Relaxed surfaces of NiW5P20Si10 (Cmc21)

Miller indices refer to the conventional cell with roughly a = 17.2 Å, b = 6.0 Å, c = 25.3 Å. A slab's termination, or an adsorbate's site, needn't be the most stable one. Unless it was free, the lattice is the bulk crystal's, which may come from another functional.

A (210) slab (10 Ni, 200 P, 100 Si and 50 W atoms), relaxed in r2SCAN+rVV10:
360
Lattice="20.9517 0 0 0 25.2916 0 0 0 26.8602" pbc="T T F"
P 2.114 1.817 7.45
Si 18.353 2.559 7.538
Si 18.336 10.07 7.455
P 4.62 7.671 7.567
P 2.282 17.531 7.631
P 4.298 23.649 7.562
P 8.277 1.851 7.736
P 4.49 4.909 7.673
P 2.299 20.385 7.674
P 8.253 10.834 7.8
P 2.393 11.09 7.844
P 18.035 21.607 7.835
P 3.931 13.921 7.949
W 18.479 19.093 8.045
P 7.87 20.222 7.967
Si 2.552 22.52 8.027
P 10.39 23.103 8.042
Si 3.901 2.845 8.148
P 18.314 7.886 8.055
P 17.667 16.693 8.102
P 8.002 17.487 8.11
P 18.317 4.698 8.174
Si 4.042 9.656 8.223
Si 2.343 15.425 8.17
P 14.201 1.678 8.332
P 10.378 14.447 8.29
W 4.129 18.946 8.343
P 10.461 4.904 8.421
P 10.416 7.703 8.407
P 14.225 10.943 8.367
P 16.491 23.136 8.439
P 16.397 14.8 8.526
Si 8.514 22.191 8.575
Si 9.927 2.799 8.737
Si 9.888 9.793 8.708
Si 8.503 15.451 8.715
Si 16.21 2.457 8.805
P 16.233 4.706 8.778
P 16.251 7.888 8.761
Si 16.245 10.155 8.802
W 2.967 6.389 8.875
P 14.305 20.146 8.894
P 19.979 1.707 9.013
Si 0.975 2.87 9.038
W 8.504 6.272 8.96
P 19.85 10.982 9.001
P 0.647 14.325 9.048
P 0.854 23.67 8.951
Ni 1.034 0.545 9.091
P 0.892 5.089 9.109
P 0.878 7.727 9.127
Si 0.906 9.969 9.138
Si 19.594 15.575 9.131
P 14.288 17.561 9.051
Si 19.778 22.483 9.102
Si 14.407 15.446 9.248
Si 14.587 22.242 9.186
W 19.708 6.362 9.318
P 20.101 17.735 9.263
W 16.399 18.816 9.295
P 20.163 20.31 9.328
P 5.11 1.487 9.427
W 14.643 6.31 9.398
W 1.223 18.974 9.367
P 5.15 11.046 9.542
Si 5.037 22.847 9.466
Si 7.214 2.335 9.567
W 5.537 6.312 9.575
Ni 3.099 12.5 9.571
Si 5.021 15.029 9.577
W 9.23 18.981 9.616
Si 7.306 10.251 9.678
P 4.969 17.25 9.729
P 7.174 23.623 9.663
P 7.146 4.579 9.793
P 7.197 8.009 9.811
P 7.082 14.123 9.798
W 6.631 18.92 9.808
P 4.976 20.616 9.756
Si 11.135 22.584 10.016
P 11.149 1.539 10.114
Si 13.234 2.47 10.131
P 11.161 10.997 10.117
Ni 10.983 13.159 10.128
Si 11.086 15.434 10.138
Si 13.267 10.142 10.166
P 13.159 23.615 10.244
W 11.31 6.329 10.287
P 13.124 4.729 10.406
P 13.144 7.893 10.419
P 12.986 14.181 10.407
P 11.114 17.636 10.35
P 11.122 20.357 10.373
W 13.107 18.959 10.649
P 17.014 1.569 10.71
P 16.969 11.072 10.726
Si 16.936 22.67 10.654
P 1.863 1.731 10.825
Si 18.977 2.588 10.815
Si 18.927 10.053 10.799
P 18.883 14.295 10.838
Si 16.85 15.19 10.772
P 18.913 23.721 10.752
W 16.87 6.323 10.858
P 1.952 10.941 10.903
Si 1.754 15.206 10.897
Si 1.886 22.762 10.903
Si 3.934 2.635 11.006
P 18.864 4.872 11.007
P 3.876 4.968 10.954
P 3.894 7.657 10.976
P 18.831 7.802 11.006
W 18.865 18.992 10.978
P 16.916 20.428 10.972
W 1.69 6.364 11.143
Si 3.964 9.933 11.128
P 16.965 17.429 11.107
P 1.884 17.463 11.103
P 1.933 20.48 11.09
P 3.751 14.189 11.193
W 3.857 18.933 11.181
P 3.893 23.744 11.188
P 8.101 1.565 11.513
W 8.048 6.32 11.535
P 7.985 17.569 11.498
P 7.994 20.315 11.481
Si 7.955 22.617 11.528
P 8.079 11.103 11.62
Si 7.943 15.245 11.592
Si 10.028 2.734 11.714
Ni 10.052 0.457 11.776
Si 10.034 10.017 11.845
P 9.987 14.322 11.802
P 10.011 23.564 11.757
P 10.082 4.967 11.898
P 10.077 7.73 11.92
P 13.916 1.559 12.101
W 13.969 6.299 12.178
P 13.865 11.041 12.17
W 10.047 18.96 12.152
Si 13.834 22.696 12.204
Si 13.796 15.21 12.277
P 15.789 23.763 12.265
Si 15.883 2.552 12.353
P 15.861 7.814 12.448
Si 15.853 10.089 12.387
P 15.741 14.138 12.403
P 13.835 17.477 12.416
P 13.832 20.438 12.407
P 15.883 4.826 12.462
Si 19.808 22.711 12.535
P 19.817 1.6 12.634
W 19.881 6.374 12.644
P 19.803 11.013 12.616
Ni 19.755 13.149 12.564
Si 19.753 15.402 12.614
W 15.793 18.971 12.58
P 19.798 20.464 12.633
P 0.829 23.726 12.643
Si 0.881 2.519 12.693
P 0.809 4.772 12.658
P 0.834 7.933 12.697
P 0.741 14.266 12.676
P 19.799 17.601 12.662
W 0.84 18.992 12.691
P 4.801 1.619 12.843
W 4.83 6.302 12.83
Si 0.897 10.177 12.772
P 4.789 11.024 12.937
P 6.775 4.782 13.009
P 6.763 7.828 13.011
P 4.715 17.494 13.015
P 4.715 20.365 13.009
Si 4.718 22.644 12.99
Si 6.831 2.525 13.095
Si 6.81 10.067 13.14
Si 4.709 15.189 13.077
W 6.701 18.95 13.094
P 6.741 23.604 13.134
P 6.765 14.314 13.28
P 10.789 1.668 13.58
P 10.814 10.958 13.726
Si 10.745 22.713 13.72
Si 12.845 2.543 13.783
P 12.839 4.848 13.845
W 10.854 6.304 13.767
Si 10.724 15.17 13.765
P 10.792 20.474 13.849
P 12.839 7.719 13.851
Si 12.837 9.998 13.871
P 10.779 17.427 13.851
P 12.766 23.67 13.923
P 12.754 14.264 14.017
W 12.725 18.948 14.031
Si 16.657 22.822 14.088
P 16.814 1.62 14.184
Si 18.754 2.757 14.246
P 18.708 4.956 14.198
W 16.714 6.346 14.169
P 18.708 7.818 14.227
P 16.726 11.08 14.218
P 18.69 14.246 14.226
Si 16.673 15.165 14.168
P 16.745 17.417 14.202
W 18.625 19.02 14.216
P 16.72 20.579 14.163
P 18.703 23.659 14.244
Ni 18.751 0.504 14.297
W 1.761 6.326 14.28
Si 18.698 10.065 14.325
P 3.719 4.831 14.444
P 1.671 17.472 14.398
P 1.693 20.46 14.412
P 1.813 1.493 14.458
P 3.723 7.792 14.453
Si 1.671 15.198 14.507
Si 1.702 22.734 14.474
Si 3.758 2.564 14.583
P 1.766 11.118 14.595
W 7.507 6.314 14.708
Si 3.72 10.05 14.656
W 3.586 18.945 14.682
P 3.69 23.687 14.69
P 3.639 14.205 14.759
P 7.478 20.375 14.941
P 7.472 17.613 14.963
Si 7.521 22.663 15.015
P 7.568 1.677 15.059
P 7.543 10.918 15.104
Ni 7.503 13.103 15.085
Si 7.526 15.38 15.146
P 9.476 23.749 15.24
Si 9.612 2.599 15.268
Si 9.599 9.972 15.332
P 9.454 14.211 15.348
W 9.507 18.966 15.325
P 9.57 4.924 15.362
P 9.561 7.669 15.379
P 13.803 1.543 15.667
W 13.698 6.287 15.679
P 13.661 11.098 15.672
W 15.865 19.01 15.717
Si 13.591 22.579 15.732
P 0.589 4.784 15.753
P 15.67 4.817 15.757
P 15.621 7.834 15.77
W 19.641 6.346 15.882
P 0.638 7.782 15.888
Si 13.62 15.281 15.855
P 19.643 17.518 15.853
P 13.679 17.614 15.906
P 13.66 20.303 15.884
P 19.675 20.448 15.854
P 19.623 1.649 16.022
Si 15.8 2.56 15.963
Si 15.668 10.116 15.957
P 15.692 14.376 16.035
Si 19.529 15.233 16.045
W 0.685 18.968 16.003
P 15.603 23.587 15.957
Si 0.705 2.544 16.089
P 19.593 11.075 16.108
Si 19.579 22.699 16.062
P 0.585 23.718 16.134
W 4.447 6.313 16.211
Si 0.618 10.024 16.206
P 0.54 14.215 16.15
P 4.411 20.539 16.441
P 4.568 1.536 16.453
P 6.44 4.99 16.51
P 6.433 7.712 16.487
P 4.431 17.374 16.455
P 4.395 10.969 16.616
W 6.244 18.975 16.573
Ni 6.571 0.513 16.732
Si 6.468 2.788 16.722
P 6.406 14.184 16.746
Si 4.32 15.116 16.729
Si 4.287 22.788 16.694
P 6.393 23.643 16.743
Si 6.419 9.938 16.844
P 10.357 20.655 17.05
P 10.472 1.477 17.062
P 12.585 4.605 17.131
W 10.924 6.274 17.052
P 12.578 7.97 17.104
P 10.409 17.225 17.067
W 8.324 6.336 17.244
P 10.381 10.977 17.197
Si 10.248 22.897 17.182
Si 12.533 2.383 17.283
Si 10.34 14.981 17.293
W 12.017 18.958 17.285
P 12.404 23.692 17.319
Ni 14.455 25.146 17.289
Si 12.518 10.202 17.395
P 12.444 14.133 17.433
W 16.331 6.328 17.493
P 18.343 7.665 17.533
W 2.912 18.955 17.462
W 18.799 19.008 17.542
Si 3.148 2.801 17.612
P 18.405 5.09 17.597
W 1.155 6.17 17.565
Si 18.912 2.929 17.73
Si 2.967 9.596 17.674
P 16.676 20.372 17.733
Si 16.649 22.615 17.722
P 16.908 1.679 17.813
P 3.267 4.915 17.809
Si 18.728 9.837 17.758
Ni 16.521 13.19 17.769
P 18.527 14.353 17.847
Si 16.579 15.516 17.822
P 16.663 17.735 17.751
P 16.7 11.024 17.91
W 9.05 18.918 17.9
P 18.656 23.628 17.859
P 3.249 7.5 17.966
W 14.587 19.035 17.985
Si 9.052 2.805 18.145
Si 1.344 15.103 18.055
Si 7.628 15.445 18.124
P 1.322 17.352 18.083
P 1.303 20.534 18.1
Si 1.309 22.801 18.058
Si 7.666 22.439 18.153
P 1.157 2.154 18.334
Si 9.041 9.546 18.285
P 1.063 10.491 18.421
P 7.094 17.549 18.439
W 13.425 6.301 18.518
P 3.353 14.323 18.528
P 7.138 20.348 18.453
P 3.329 23.589 18.494
P 7.176 1.801 18.571
Si 13.513 22.302 18.637
Si 15.211 2.779 18.69
Si 13.653 15.491 18.713
P 20.189 17.343 18.686
P 20.839 4.047 18.758
P 9.553 4.841 18.751
W 20.028 6.447 18.816
Si 15.002 9.874 18.833
P 7.165 10.458 18.818
P 20.192 20.532 18.805
P 13.623 1.276 18.912
P 9.685 7.576 18.893
P 20.471 8.961 19.025
P 15.161 23.736 19.016
P 9.277 14.497 19.124
P 9.301 23.48 19.06
P 15.273 4.886 19.229
P 15.255 7.739 19.187
P 13.064 17.555 19.187
P 13.256 11.003 19.298
Si 20.154 15.205 19.322
P 12.935 20.317 19.293
P 15.441 14.463 19.41
Si 20.17 22.716 19.405

A (223) slab (8 Ni, 160 P, 80 Si and 40 W atoms), relaxed in r2SCAN+rVV10 with the first 107 atoms held:
288
Lattice="9.1133 0 0 -3.2554 53.3352 0 0 0 25.4606" pbc="T T F"
P -0.011 9.02 10.82
P 5.829 29.257 10.818
Si -1.299 30.293 10.795
P 3.254 22.304 10.91
Si 1.949 43.59 10.904
P 3.253 5.934 10.977
Si 1.303 37.986 10.995
P -2.605 52.34 11.045
P 3.912 12.355 11.143
P 6.513 19.241 11.074
Si 4.527 51.292 11.097
W -0.645 20.713 11.175
Si 6.514 3.446 11.33
W 2.577 34.036 11.268
Ni 5.208 41.201 11.28
P -1.998 42.427 11.308
P 4.563 2.361 11.369
Si 0.655 16.738 11.421
P 4.556 35.49 11.354
Si -0.019 11.151 11.515
P -1.299 32.425 11.522
P -1.292 48.809 11.456
Si 3.262 24.441 11.6
P 5.209 25.535 11.602
P 1.949 45.731 11.606
Ni 0.65 1.048 11.731
P -0.643 38.84 11.684
W 3.886 47.228 11.694
W 1.313 7.205 11.772
P 5.861 15.541 11.827
P 3.267 8.66 11.897
P -0.003 28.851 11.9
Si 1.953 29.919 11.876
P 6.52 21.949 11.989
Si 5.206 43.376 12.014
P 6.505 5.58 12.054
P 0.652 18.876 12.147
Si 4.548 37.612 12.088
P 0.658 52.024 12.132
P 7.152 11.995 12.214
Si -1.283 50.929 12.182
W 2.593 20.37 12.277
P 7.856 2.045 12.446
W 5.877 33.674 12.352
P -1.288 35.137 12.425
P 1.294 42.031 12.359
Si 0.652 3.228 12.453
Si 3.904 16.381 12.489
P 1.938 48.44 12.515
Si 3.284 10.788 12.6
P 1.957 32.064 12.583
Si 6.508 24.083 12.698
P -0.66 25.18 12.661
P 2.602 38.487 12.744
P 5.204 45.464 12.716
W -1.927 46.865 12.778
W 4.55 6.816 12.858
P 0.029 15.215 12.936
Si 5.203 29.562 12.944
P 6.498 8.293 12.951
P 3.239 28.499 13.026
Si -0.656 42.875 13.042
P 0.653 5.319 13.148
P 0.638 21.608 13.052
Si -1.3 37.271 13.134
P 3.901 18.519 13.215
Si 1.95 50.572 13.232
P 3.899 51.668 13.203
P 1.302 11.594 13.272
W 5.85 20 13.308
W 0.008 33.303 13.398
P 4.571 41.712 13.389
P 1.924 1.696 13.491
Si 3.909 2.731 13.468
P 1.941 34.794 13.493
Si 7.157 16.028 13.577
P 5.206 31.707 13.65
P 5.207 48.078 13.583
Si 6.511 10.425 13.668
P 2.603 24.779 13.718
P -0.647 45.015 13.747
Si 0.622 23.731 13.77
P 5.865 38.129 13.816
W 1.308 46.487 13.848
W 7.785 6.475 13.941
P 0.651 7.928 14.027
Ni 1.303 13.639 13.953
P 3.21 14.866 13.981
P 6.516 28.135 14.042
Si -0.647 29.22 14.003
P 3.917 21.248 14.129
Si 2.608 42.511 14.095
P 3.909 4.864 14.195
Si 1.933 36.924 14.188
P 7.157 18.17 14.279
Si 5.215 50.215 14.273
P -1.952 51.309 14.275
P 4.565 11.279 14.358
W -0.02 19.666 14.367
Ni 2.602 26.822 14.404
W 3.265 32.979 14.445
Si 7.162 2.358 14.549
P -1.3 41.315 14.5
P 5.205 1.289 14.573
P 5.22 34.434 14.57
Si 1.301 15.815 14.687
P -0.64 47.723 14.662
P -0.264 9.839 6.673
Si 2.294 44.186 7.355
P 5.965 50.892 7.374
P 2.073 16.783 7.464
P 2.679 23.071 7.487
P 2.689 7.781 7.637
P 5.03 30.304 7.562
P 1.959 46.425 7.57
P -2.497 44.231 7.787
P -1.941 46.455 7.769
P 3.684 3.803 7.964
W 7.177 8.854 7.967
P 4.096 13.268 7.98
P 4.575 26.402 8.037
P -1.256 37.595 7.988
P 5.804 19.639 8.149
Si 6.829 31.406 8.13
P 3.925 36.51 8.22
W 0.114 47.712 8.212
Si 8.025 11.176 8.328
P 5.475 17.405 8.322
P 7.033 33.568 8.334
Si 0.959 37.155 8.365
P -1.711 49.506 8.393
Si 4.021 50.308 8.41
Si 5.553 4.689 8.474
Si 0.431 17.729 8.511
W 7.363 21.347 8.49
Si 3.98 38.809 8.471
P -0.01 52.914 8.467
Si 3.02 24.945 8.564
P -0.7 29.898 8.618
W 2.183 35.024 8.563
Si 4.406 44.294 8.621
P 5.951 6.829 8.733
W 0.408 8.329 8.704
P 6.281 12.927 8.715
Ni 3.052 15.123 8.661
P 2.502 9.597 8.874
P 0.198 19.904 8.925
P 5.998 23.111 8.89
Ni 4.709 28.452 8.928
W 2.972 48.102 8.858
P 0.838 43.184 9.005
Si -1.734 51.702 8.985
P 7.065 3.149 9.13
Si 3.344 17.553 9.108
W 1.982 21.555 9.1
P -1.172 26.167 9.099
P 1.779 39.133 9.083
Si 2.735 11.894 9.219
Si 1.242 30.806 9.166
W 4.994 34.704 9.234
P 1.299 32.971 9.368
P -2.078 36.054 9.383
P 1.185 49.499 9.411
P 3.338 52.267 9.437
Si 5.959 25.337 9.452
P 4.504 46.35 9.535
Si -0.11 4.126 9.557
P 0.469 12.413 9.647
Si -1.221 43.901 9.648
W 3.948 7.904 9.738
P -0.675 16.218 9.67
Si 4.52 30.692 9.675
P -0.04 22.642 9.83
P 2.725 29.309 9.759
W -2.606 47.697 9.766
P 0.068 6.265 9.871
P 5.853 9.391 9.917
Si 1.159 51.744 9.893
P 3.212 19.641 10.01
Si -1.988 38.181 10.043
Si 3.299 3.796 10.128
W 5.195 21.062 10.082
W -0.586 34.292 10.236
P 1.324 2.646 10.304
Si 6.508 17.127 10.309
P 1.938 25.754 10.343
P 3.965 42.782 10.254
Si 5.854 11.583 10.449
Si -0.115 24.848 10.463
P 4.5 32.75 10.508
P 1.188 35.851 10.521
P 5.133 39.139 10.459
P 4.651 49.146 10.452
P 2.68 16.005 10.644
W 7.225 7.533 10.749
P -1.262 45.923 10.675
W 0.55 47.528 10.71
P -0.663 31.36 14.655
Si 0.665 10.07 14.8
P 5.907 24.436 14.847
P 7.062 4.489 14.915
Si 3.941 23.394 14.922
P 2.567 44.661 14.871
W 4.504 46.122 14.928
W 1.927 6.107 15.024
P -0.091 37.637 14.995
P 3.906 7.604 15.113
P 1.393 17.917 15.197
P 7.178 20.944 15.206
Si 5.884 42.217 15.155
Si 2.686 28.846 15.261
P 7.809 10.92 15.426
P 6.713 14.777 15.426
W 3.259 19.372 15.416
Si 5.279 36.526 15.393
Si -0.574 49.873 15.416
P 1.408 50.897 15.392
P 2.666 31.018 15.532
W 6.519 32.643 15.464
Si 4.604 15.497 15.617
P 0.567 28.142 15.618
P -0.637 34.056 15.618
Si 1.505 2.034 15.732
P 2.645 47.483 15.667
W 5.347 5.758 15.866
P 0.013 24.149 15.913
P 3.329 37.518 15.949
P 2.016 41.095 15.861
P 8.456 1.255 16.045
Si 4.039 9.701 16.022
P 5.773 44.312 15.996
W -1.306 45.765 16.008
P 1.01 4.213 16.135
P 7.114 7.294 16.097
Si 7.163 23.028 16.097
Si 5.715 28.66 16.085
P 4.723 17.607 16.276
P 1.259 20.502 16.329
Ni 3.658 39.716 16.312
W 6.831 18.898 16.423
P 3.868 27.438 16.444
W 0.828 32.242 16.369
Si -0.215 41.671 16.395
P 2.513 34.042 16.518
P 4.588 50.527 16.462
P 0.653 14.739 16.587
Si -0.718 36.08 16.615
P 1.895 10.368 16.674
Si 7.999 16.252 16.705
Si 1.397 22.638 16.693
P 5.589 40.597 16.744
Si 4.817 1.838 16.763
P 5.637 30.798 16.831
W 1.308 45.756 16.761
P 5.796 46.905 16.844
Si 2.511 49.474 16.838
Ni 4.376 52.788 16.772
W 8.025 5.166 16.91
Si 7.204 9.384 16.943
P -0.024 43.878 16.857
Si 0.071 29.949 17.043
Si -2.953 49.016 16.995
P 3.312 23.64 17.124
W 0.21 18.474 17.179
Si 0.432 8.736 17.283
P 4.744 20.086 17.256
Si 2.247 36.093 17.306
P 2.781 1.328 17.386
P 0.973 6.617 17.353
W 3.565 32.141 17.356
P 6.204 36.018 17.418
Si 3.563 41.79 17.429
P 5.587 4.101 17.513
Si 1.724 16.531 17.474
P 5.776 33.65 17.509
P -0.209 47.343 17.548
Si 7.661 2.793 17.628
Si 4.955 22.188 17.625
P 3.941 16.079 17.701
P -0.875 49.508 17.666
P 7.068 29.387 17.848
P -1.67 40.498 17.81
P 5.249 9.775 17.883
P 6.509 0.818 17.963
P 6.744 23.182 18.245
P 7.481 17.55 18.448
P 1.718 30.969 18.372
P 0.497 36.607 18.388

A (223) slab (8 Ni, 160 P, 80 Si and 40 W atoms), relaxed in r2SCAN+rVV10 with the first 107 atoms held:
288
Lattice="9.1133 0 0 -3.2554 53.3352 0 0 0 25.4606" pbc="T T F"
P -0.011 9.02 10.82
P 5.829 29.257 10.818
Si -1.299 30.293 10.795
P 3.254 22.304 10.91
Si 1.949 43.59 10.904
P 3.253 5.934 10.977
Si 1.303 37.986 10.995
P -2.605 52.34 11.045
P 3.912 12.355 11.143
P 6.513 19.241 11.074
Si 4.527 51.292 11.097
W -0.645 20.713 11.175
Si 6.514 3.446 11.33
W 2.577 34.036 11.268
Ni 5.208 41.201 11.28
P -1.998 42.427 11.308
P 4.563 2.361 11.369
Si 0.655 16.738 11.421
P 4.556 35.49 11.354
Si -0.019 11.151 11.515
P -1.299 32.425 11.522
P -1.292 48.809 11.456
Si 3.262 24.441 11.6
P 5.209 25.535 11.602
P 1.949 45.731 11.606
Ni 0.65 1.048 11.731
P -0.643 38.84 11.684
W 3.886 47.228 11.694
W 1.313 7.205 11.772
P 5.861 15.541 11.827
P 3.267 8.66 11.897
P -0.003 28.851 11.9
Si 1.953 29.919 11.876
P 6.52 21.949 11.989
Si 5.206 43.376 12.014
P 6.505 5.58 12.054
P 0.652 18.876 12.147
Si 4.548 37.612 12.088
P 0.658 52.024 12.132
P 7.152 11.995 12.214
Si -1.283 50.929 12.182
W 2.593 20.37 12.277
P 7.856 2.045 12.446
W 5.877 33.674 12.352
P -1.288 35.137 12.425
P 1.294 42.031 12.359
Si 0.652 3.228 12.453
Si 3.904 16.381 12.489
P 1.938 48.44 12.515
Si 3.284 10.788 12.6
P 1.957 32.064 12.583
Si 6.508 24.083 12.698
P -0.66 25.18 12.661
P 2.602 38.487 12.744
P 5.204 45.464 12.716
W -1.927 46.865 12.778
W 4.55 6.816 12.858
P 0.029 15.215 12.936
Si 5.203 29.562 12.944
P 6.498 8.293 12.951
P 3.239 28.499 13.026
Si -0.656 42.875 13.042
P 0.653 5.319 13.148
P 0.638 21.608 13.052
Si -1.3 37.271 13.134
P 3.901 18.519 13.215
Si 1.95 50.572 13.232
P 3.899 51.668 13.203
P 1.302 11.594 13.272
W 5.85 20 13.308
W 0.008 33.303 13.398
P 4.571 41.712 13.389
P 1.924 1.696 13.491
Si 3.909 2.731 13.468
P 1.941 34.794 13.493
Si 7.157 16.028 13.577
P 5.206 31.707 13.65
P 5.207 48.078 13.583
Si 6.511 10.425 13.668
P 2.603 24.779 13.718
P -0.647 45.015 13.747
Si 0.622 23.731 13.77
P 5.865 38.129 13.816
W 1.308 46.487 13.848
W 7.785 6.475 13.941
P 0.651 7.928 14.027
Ni 1.303 13.639 13.953
P 3.21 14.866 13.981
P 6.516 28.135 14.042
Si -0.647 29.22 14.003
P 3.917 21.248 14.129
Si 2.608 42.511 14.095
P 3.909 4.864 14.195
Si 1.933 36.924 14.188
P 7.157 18.17 14.279
Si 5.215 50.215 14.273
P -1.952 51.309 14.275
P 4.565 11.279 14.358
W -0.02 19.666 14.367
Ni 2.602 26.822 14.404
W 3.265 32.979 14.445
Si 7.162 2.358 14.549
P -1.3 41.315 14.5
P 5.205 1.289 14.573
P 5.22 34.434 14.57
Si 1.301 15.815 14.687
P -0.64 47.723 14.662
P -0.264 9.823 6.669
Si 2.294 44.189 7.351
P 5.965 50.893 7.374
P 2.073 16.798 7.456
P 2.682 23.075 7.489
P 2.691 7.787 7.638
P 5.03 30.305 7.562
P 1.958 46.428 7.563
P -2.497 44.232 7.786
P -1.944 46.458 7.765
P 3.685 3.798 7.965
W 7.171 8.846 7.967
P 4.098 13.282 8.001
P 4.574 26.402 8.044
P -1.259 37.592 7.989
P 5.798 19.642 8.142
Si 6.829 31.406 8.13
P 3.923 36.508 8.22
W 0.113 47.712 8.212
Si 8.03 11.162 8.322
P 5.476 17.408 8.321
P 7.033 33.568 8.333
Si 0.957 37.155 8.368
P -1.712 49.505 8.391
Si 4.021 50.308 8.41
Si 5.557 4.677 8.474
Si 0.43 17.731 8.515
W 7.362 21.347 8.494
Si 3.977 38.804 8.475
P -0.009 52.91 8.466
Si 3.013 24.948 8.564
P -0.702 29.896 8.616
W 2.178 35.022 8.563
Si 4.406 44.296 8.619
P 5.946 6.821 8.74
W 0.405 8.331 8.703
P 6.279 12.927 8.712
Ni 3.043 15.132 8.654
P 2.502 9.598 8.875
P 0.196 19.904 8.925
P 5.996 23.113 8.884
Ni 4.703 28.456 8.93
W 2.972 48.102 8.856
P 0.839 43.191 9.003
Si -1.734 51.7 8.986
P 7.07 3.146 9.129
Si 3.344 17.558 9.106
W 1.978 21.557 9.101
P -1.17 26.166 9.095
P 1.776 39.133 9.081
Si 2.732 11.889 9.221
Si 1.24 30.808 9.154
W 4.993 34.701 9.234
P 1.296 32.97 9.371
P -2.081 36.055 9.388
P 1.185 49.497 9.412
P 3.338 52.267 9.437
Si -0.102 4.125 9.535
Si 5.962 25.337 9.453
P 4.503 46.35 9.536
P 0.465 12.41 9.642
Si -1.223 43.902 9.647
W 3.949 7.905 9.739
P -0.676 16.217 9.669
Si 4.52 30.694 9.675
P -0.041 22.644 9.833
P 2.721 29.313 9.759
W -2.608 47.698 9.765
P 0.068 6.266 9.867
P 5.853 9.391 9.918
Si 1.16 51.742 9.894
P 3.211 19.644 10.01
Si -1.989 38.182 10.044
Si 3.301 3.796 10.128
W 5.195 21.063 10.081
W -0.587 34.292 10.235
P 1.325 2.652 10.309
Si 6.507 17.128 10.309
P 1.938 25.757 10.347
P 3.966 42.784 10.252
Si 5.853 11.582 10.449
Si -0.115 24.85 10.464
P 4.502 32.75 10.511
P 1.188 35.851 10.522
P 5.133 39.14 10.459
P 4.65 49.146 10.452
P 2.68 16.008 10.642
W 7.225 7.532 10.75
P -1.264 45.924 10.674
W 0.55 47.528 10.711
P -0.664 31.358 14.655
Si 0.666 10.069 14.801
P 5.906 24.434 14.846
P 7.06 4.488 14.913
Si 3.939 23.393 14.926
P 2.566 44.661 14.871
W 4.503 46.124 14.927
W 1.928 6.108 15.024
P -0.09 37.64 14.992
P 3.906 7.604 15.114
P 1.394 17.918 15.195
P 7.178 20.944 15.205
Si 5.885 42.216 15.153
Si 2.685 28.849 15.259
P 7.81 10.919 15.426
P 6.713 14.777 15.427
W 3.26 19.371 15.415
Si 5.279 36.527 15.391
Si -0.573 49.874 15.416
P 1.409 50.899 15.392
P 2.667 31.02 15.53
W 6.523 32.643 15.464
Si 4.604 15.497 15.617
P 0.568 28.144 15.618
P -0.635 34.061 15.615
Si 1.505 2.032 15.73
P 2.645 47.484 15.668
W 5.348 5.759 15.866
P 0.015 24.148 15.911
P 3.331 37.516 15.945
P 2.022 41.111 15.871
P 8.459 1.249 16.039
Si 4.04 9.7 16.023
P 5.78 44.314 15.988
W -1.304 45.765 16.004
P 1.009 4.21 16.132
P 7.115 7.293 16.098
Si 7.165 23.029 16.097
Si 5.72 28.665 16.085
P 4.724 17.607 16.276
P 1.262 20.506 16.324
Ni 3.65 39.708 16.319
W 6.832 18.898 16.422
P 3.872 27.439 16.434
W 0.825 32.247 16.361
Si -0.212 41.667 16.396
P 2.516 34.044 16.517
P 4.588 50.531 16.462
P 0.649 14.742 16.587
Si -0.719 36.086 16.613
P 1.896 10.368 16.674
Si 7.997 16.257 16.705
Si 1.388 22.639 16.722
Si 4.812 1.837 16.764
P 5.647 30.802 16.834
P 5.572 40.626 16.754
P -0.021 43.878 16.846
W 1.311 45.755 16.763
P 5.796 46.908 16.841
Si 2.513 49.475 16.838
Ni 4.369 52.786 16.772
W 8.026 5.162 16.907
Si 7.205 9.382 16.945
Si 0.077 29.95 17.043
Si -2.953 49.019 16.992
P 3.314 23.638 17.126
W 0.214 18.48 17.176
Si 0.435 8.734 17.283
P 4.743 20.084 17.26
W 3.581 32.146 17.344
Si 2.24 36.096 17.291
P 2.777 1.328 17.384
P 0.972 6.615 17.353
P 6.204 36.024 17.411
P 5.586 4.102 17.512
Si 1.724 16.534 17.469
P 5.793 33.655 17.517
Si 3.53 41.713 17.523
P -0.208 47.341 17.547
Si 7.657 2.784 17.618
Si 4.957 22.188 17.625
P 3.941 16.08 17.701
P -0.873 49.507 17.666
P 7.076 29.386 17.847
P -1.672 40.508 17.811
P 5.251 9.781 17.882
P 6.498 0.819 17.963
P 6.749 23.178 18.245
P 7.485 17.554 18.45
P 1.723 30.979 18.363
P 0.499 36.615 18.384
